Relaxed surfaces of Ge2SeTe (R3m)

Miller indices refer to the conventional cell with roughly a = 4.1 Å, c = 21.8 Å. A slab's termination, or an adsorbate's site, needn't be the most stable one. Unless it was free, the lattice is the bulk crystal's, which may come from another functional.

A (10-14) slab (10 Ge, 5 Se and 5 Te atoms), relaxed in r2SCAN with the first 4 atoms held:
20
Lattice="4.057 0 0 0 8.6386 0 0 0 26.3718" pbc="T T F"
Ge 0 4.51 13.034
Ge 0 0.045 13.128
Te 2.028 1.945 13.295
Se 2.028 6.199 13.338
Te 2.028 6.234 7.423
Ge 0 0.3 7.49
Se 2.028 1.895 7.538
Ge 0 4.383 7.584
Ge 2.028 2.317 10.2
Se 0 4.046 10.178
Ge 2.028 6.5 10.252
Te 0 8.432 10.254
Te 0 4.033 16.184
Ge 2.028 6.585 16.337
Se 0 8.298 16.278
Ge 2.028 2.103 16.357
Ge 0 0.109 18.824
Se 2.028 1.751 18.928
Ge 0 4.314 18.955
Te 2.028 6.163 19.153

A (11-20) slab (14 Ge, 7 Se and 7 Te atoms), relaxed in r2SCAN:
28
Lattice="7.0269 0 0 2.3423 7.2581 0 0 0 26.431" pbc="T T F"
Te 2.291 1.528 7.049
Ge 4.93 3.798 7.319
Se 6.97 5.07 7.25
Ge 2.528 7.145 7.285
Ge 1.253 3.652 8.861
Ge 3.473 0.017 9.015
Te 5.825 1.591 9.044
Se 3.465 5.239 8.972
Ge 7.034 0.166 11.231
Te 2.285 1.544 11.178
Ge 4.737 3.97 11.316
Se 6.903 5.142 11.265
Te 5.761 1.709 13.215
Ge 8.076 3.881 13.215
Se 3.448 5.268 13.215
Ge 5.819 7.25 13.215
Ge 4.737 3.97 15.115
Ge 7.034 0.166 15.2
Se 6.903 5.142 15.166
Te 2.285 1.544 15.253
Ge 3.473 0.017 17.416
Te 5.825 1.591 17.387
Se 3.465 5.239 17.459
Ge 1.253 3.652 17.57
Ge 4.93 3.798 19.112
Ge 2.528 7.145 19.146
Se 6.97 5.07 19.181
Te 2.291 1.528 19.382

A (10-17) slab (14 Ge, 7 Se and 7 Te atoms), relaxed in r2SCAN with the first 12 atoms held:
28
Lattice="4.057 0 0 -2.0285 10.9494 0 0 0 29.6907" pbc="T T F"
Se 0 8.648 11.788
Ge 2.028 6.94 11.951
Te 0 4.541 12.894
Ge 2.028 2.666 13.245
Se 0 0.33 14.117
Ge 0 9.571 14.28
Te 2.028 7.172 15.223
Ge 0 5.297 15.574
Se 2.028 2.96 16.446
Ge 0 1.252 16.609
Te 0 9.802 17.552
Ge 2.028 7.927 17.903
Se -0.004 3.468 7.339
Ge 2.024 1.894 7.607
Te 2.026 10.024 8.352
Ge -0.004 8.316 9.087
Se 2.028 5.978 9.494
Ge -0.004 4.353 9.773
Te 2.026 1.921 10.453
Ge -0.007 0.071 10.921
Se 0.005 5.629 18.724
Ge 2.027 3.975 19.157
Te 0.003 1.539 19.719
Ge -0.004 10.603 20.187
Se 2.036 8.313 20.751
Ge 0.004 6.733 21.066
Te 2.035 4.262 22.106
Ge 0.005 2.445 22.366

A (1 0 -1 10) slab (14 Ge, 7 Se and 7 Te atoms), relaxed in r2SCAN with the first 12 atoms held:
28
Lattice="4.057 0 0 0 13.7783 0 0 0 26.0276" pbc="T T F"
Te 0 0.663 10.832
Se 2.028 7.511 10.898
Ge 0 5.855 11.347
Ge 2.028 12.653 11.494
Te 2.028 3.649 12.682
Se 0 10.497 12.749
Ge 2.028 8.841 13.198
Ge 0 1.861 13.345
Te 0 6.636 14.533
Se 2.028 13.484 14.6
Ge 0 11.827 15.049
Ge 2.028 4.847 15.196
Te 0 8.426 7.339
Se 2.028 1.725 7.431
Ge 0 0.229 7.975
Ge 2.028 6.834 8.256
Te 2.028 11.472 9.016
Se 0 4.538 9.135
Ge 2.028 2.969 9.682
Ge 0 9.761 9.756
Se 0 2.637 16.18
Te 2.028 9.623 16.242
Ge 2.028 0.984 16.795
Ge 0 7.84 16.985
Se 2.028 5.427 18.037
Te 0 12.666 18.204
Ge 0 3.894 18.492
Ge 2.028 10.921 18.719
